Relaxed structures: Fm-3m ScS(100) on Fm-3m VN(100)

5 cells of ScS(100) on 8 of VN(100), with [031] along [001]; the film is strained by −0.4% and −0.4% in the plane and +0.3% along its normal. The learned potential PET-MAD placed the film on the substrate, for up to three pairs of terminations. DFT then relaxed up to 6 Å on each side of the interface, with the rest of the substrate held and the rest of the film rigid, and the same atoms of each slab alone.

The interface (48 N, 25 S, 25 Sc and 48 V atoms), relaxed in r2SCAN+rVV10:
146
Lattice="5.7975 5.7975 0 -5.7975 5.7975 0 0 0 38.4" pbc="T T F"
N -2.894 2.902 7.378
N 0.005 2.902 7.378
N -5.793 5.801 7.378
N -2.894 5.801 7.378
N 0.005 5.801 7.378
N 2.903 5.801 7.378
N -2.894 8.699 7.378
N 0.005 8.699 7.378
V -1.449 1.45 7.626
V 1.45 1.45 7.626
V -4.348 4.349 7.626
V -1.449 4.349 7.626
V 1.45 4.349 7.626
V 4.349 4.349 7.626
V -1.449 7.248 7.626
V 1.45 7.248 7.626
V 0.002 2.895 9.428
V -2.897 5.794 9.428
V 0.002 5.794 9.428
V 2.901 5.794 9.428
V -2.897 8.693 9.428
V 0.002 8.693 9.428
V 2.901 8.693 9.428
V 0.002 11.591 9.428
N -1.445 1.447 9.539
N -4.344 4.346 9.539
N -1.445 4.346 9.539
N 1.453 4.346 9.539
N -4.344 7.245 9.539
N -1.445 7.245 9.539
N 1.453 7.245 9.539
N -1.445 10.143 9.539
N 0 0 11.574
V -1.449 1.449 11.574
V 1.449 1.449 11.574
N -2.899 2.899 11.574
N 0 2.899 11.574
N 2.899 2.899 11.574
V -4.348 4.348 11.574
V -1.449 4.348 11.574
V 1.449 4.348 11.574
V 4.348 4.348 11.574
N -2.899 5.798 11.574
N 0 5.798 11.574
N 2.899 5.798 11.574
V -1.449 7.247 11.574
V 1.449 7.247 11.574
N 0 8.696 11.574
V 0.085 2.894 13.534
V 2.797 2.891 13.536
V 0.074 5.788 13.545
V -2.95 5.883 13.52
V 2.869 5.948 13.522
V 2.901 8.505 13.523
V -0.04 8.895 13.527
V -0.023 11.388 13.513
N -1.369 1.422 13.637
N 1.394 1.401 13.641
N -4.257 4.323 13.621
N -1.448 4.355 13.582
N -1.448 7.264 13.603
N 1.471 4.39 13.679
N 4.221 4.365 13.662
N 1.363 7.291 13.658
N -2.857 2.901 15.604
N -0.03 2.938 15.627
V -1.443 4.481 15.624
N -2.959 5.816 15.634
N -2.892 8.67 15.64
N -0.036 8.691 15.594
N 0.007 11.571 15.604
V 1.375 1.482 15.743
N 0.078 5.794 15.653
N 2.879 5.809 15.705
V -1.435 7.165 15.683
V 4.368 7.215 15.742
V 1.482 10.083 15.687
V 1.5 4.328 15.819
V 4.313 4.374 15.763
V 1.45 7.277 15.769
V 2.724 2.893 17.54
V -2.856 3.043 17.492
V 0.1 2.965 17.543
V -2.999 5.822 17.534
V -0.158 5.837 17.545
V 0.086 8.71 17.511
V 0.038 11.387 17.492
V 2.851 5.75 17.645
N -1.464 4.397 17.732
N -1.363 1.41 17.839
N -4.302 4.316 17.832
N -1.519 7.292 17.784
N 1.312 1.389 17.883
N 1.516 7.324 17.948
N -1.481 10.032 17.923
N 1.352 4.425 18.065
Sc -0.314 1.286 19.776
Sc 1.828 8.036 19.969
Sc -1.405 9.308 19.952
Sc 0.882 4.51 20.218
S 2.078 2.289 20.631
S -1.53 3.422 20.642
S 3.164 5.804 20.576
S -0.347 6.877 20.637
Sc -2.638 5.736 20.749
S 0.807 10.464 20.668
S 0.837 4.602 23.15
S -0.335 1.137 23.184
Sc 2.008 2.268 23.199
Sc -1.504 3.467 23.194
Sc 3.144 5.772 23.202
Sc -0.358 6.9 23.205
S 1.977 8.08 23.167
S -1.49 9.249 23.172
Sc 0.842 10.425 23.208
S -2.654 5.762 23.251
Sc -0.333 1.13 25.818
S 1.986 2.289 25.818
S -1.492 3.449 25.818
Sc 0.827 4.608 25.818
Sc -2.652 5.768 25.818
S 3.146 5.768 25.818
S -0.333 6.927 25.818
Sc 1.986 8.087 25.818
Sc -1.492 9.246 25.818
S 0.827 10.406 25.818
S -0.335 1.124 28.362
Sc 1.986 2.285 28.447
Sc -1.493 3.444 28.447
S 0.824 4.603 28.362
S -2.654 5.762 28.362
Sc 3.145 5.763 28.447
Sc -0.333 6.923 28.447
S 1.984 8.081 28.362
S -1.495 9.241 28.362
Sc 0.826 10.401 28.447
Sc -0.336 1.124 30.826
Sc 0.824 4.603 30.826
Sc -2.655 5.762 30.826
Sc 1.983 8.081 30.826
Sc -1.495 9.241 30.826
S 1.983 2.284 31.136
S -1.495 3.443 31.136
S 3.143 5.762 31.136
S -0.336 6.921 31.136
S 0.824 10.4 31.136

The slab of Fm-3m VN(100) alone (48 N and 48 V atoms), relaxed in r2SCAN+rVV10:
96
Lattice="5.7975 5.7975 0 -5.7975 5.7975 0 0 0 24" pbc="T T F"
N -2.894 2.902 6.765
N 0.005 2.902 6.765
N -5.793 5.801 6.765
N -2.894 5.801 6.765
N 0.005 5.801 6.765
N 2.903 5.801 6.765
N -2.894 8.699 6.765
N 0.005 8.699 6.765
V -1.449 1.45 7.014
V 1.45 1.45 7.014
V -4.348 4.349 7.014
V -1.449 4.349 7.014
V 1.45 4.349 7.014
V 4.349 4.349 7.014
V -1.449 7.248 7.014
V 1.45 7.248 7.014
V 0.002 2.895 8.815
V -2.897 5.794 8.815
V 0.002 5.794 8.815
V 2.901 5.794 8.815
V -2.897 8.693 8.815
V 0.002 8.693 8.815
V 2.901 8.693 8.815
V 0.002 11.591 8.815
N -1.445 1.447 8.926
N -4.344 4.346 8.926
N -1.445 4.346 8.926
N 1.453 4.346 8.926
N -4.344 7.245 8.926
N -1.445 7.245 8.926
N 1.453 7.245 8.926
N -1.445 10.143 8.926
N 0 0 10.961
V -1.449 1.449 10.961
V 1.449 1.449 10.961
N -2.899 2.899 10.961
N 0 2.899 10.961
N 2.899 2.899 10.961
V -4.348 4.348 10.961
V -1.449 4.348 10.961
V 1.449 4.348 10.961
V 4.348 4.348 10.961
N -2.899 5.798 10.961
N 0 5.798 10.961
N 2.899 5.798 10.961
V -1.449 7.247 10.961
V 1.449 7.247 10.961
N 0 8.696 10.961
V 2.885 3.107 12.939
N -1.475 4.464 12.935
V 2.919 5.606 12.938
V -5.557 5.781 12.882
V -3.137 5.816 12.884
V -0.016 5.988 12.934
N 4.375 7.13 12.937
N -1.592 7.258 12.938
V 0.017 8.488 12.937
N -1.303 10.134 12.935
N 1.439 1.581 13.02
V -2.747 2.884 12.962
V -0.152 2.912 12.957
N 1.339 4.373 13.016
N 1.563 7.221 13.013
N 1.462 10.018 13.023
V -1.425 1.544 14.905
V -1.475 4.248 14.898
V 4.259 4.338 14.891
V -1.354 7.256 14.901
N 0.044 2.927 15.034
N -0.02 5.737 15.006
N -2.879 5.804 14.986
N 2.91 5.848 15.008
N 5.776 5.786 14.985
N -2.903 8.658 15.013
N 0.002 8.741 15.011
N 2.85 8.664 15.037
V -4.325 4.374 15.107
V 1.505 4.37 15.114
V -4.373 7.217 15.1
V 1.374 7.223 15.104
V 0.082 2.871 16.919
V 2.81 2.946 16.896
V 2.823 5.725 16.898
V -5.718 5.805 16.883
V -2.983 5.76 16.882
V 0.069 5.841 16.898
V 0.081 8.664 16.895
V 2.811 8.742 16.918
N -1.426 1.449 17.024
N -1.471 4.344 17.041
N 4.333 4.349 17.042
N -1.432 7.243 17.029
N -4.323 7.243 17.236
N 1.494 7.239 17.234
N 1.402 4.351 17.252
N 1.419 10.142 17.251

The strained slab of Fm-3m ScS(100) alone (25 S and 25 Sc atoms), relaxed in r2SCAN+rVV10:
50
Lattice="5.7975 5.7975 0 -5.7975 5.7975 0 0 0 24" pbc="T T F"
S 1.76 2.304 6.64
S -1.719 3.464 6.64
S 2.919 5.783 6.64
S -0.559 6.942 6.64
S 0.6 10.421 6.64
Sc -0.56 1.145 6.976
Sc 0.6 4.623 6.977
Sc -2.879 5.783 6.977
Sc 1.76 8.102 6.976
Sc -1.719 9.261 6.976
Sc 1.76 2.305 9.318
Sc -1.718 3.465 9.318
Sc 2.92 5.784 9.318
Sc -0.559 6.943 9.318
Sc 0.601 10.422 9.318
S -0.559 1.146 9.447
S 0.601 4.624 9.447
S -2.878 5.784 9.447
S 1.76 8.103 9.447
S -1.718 9.262 9.447
Sc -0.558 1.149 12.005
S 1.761 2.308 12.005
S -1.718 3.468 12.005
Sc 0.601 4.627 12.005
Sc -2.877 5.787 12.005
S 2.92 5.787 12.005
S -0.558 6.946 12.005
Sc 1.761 8.106 12.005
Sc -1.718 9.265 12.005
S 0.601 10.425 12.005
S -0.56 1.144 14.549
S 0.599 4.622 14.549
S -2.879 5.782 14.549
S 1.759 8.101 14.549
S -1.72 9.26 14.549
Sc 1.76 2.304 14.634
Sc -1.718 3.463 14.634
Sc 2.92 5.782 14.634
Sc -0.559 6.942 14.634
Sc 0.601 10.42 14.634
Sc -0.561 1.144 17.013
Sc 0.599 4.622 17.013
Sc -2.88 5.782 17.013
Sc 1.758 8.101 17.013
Sc -1.72 9.26 17.013
S 1.758 2.303 17.323
S -1.72 3.462 17.323
S 2.918 5.781 17.323
S -0.561 6.941 17.323
S 0.599 10.419 17.323
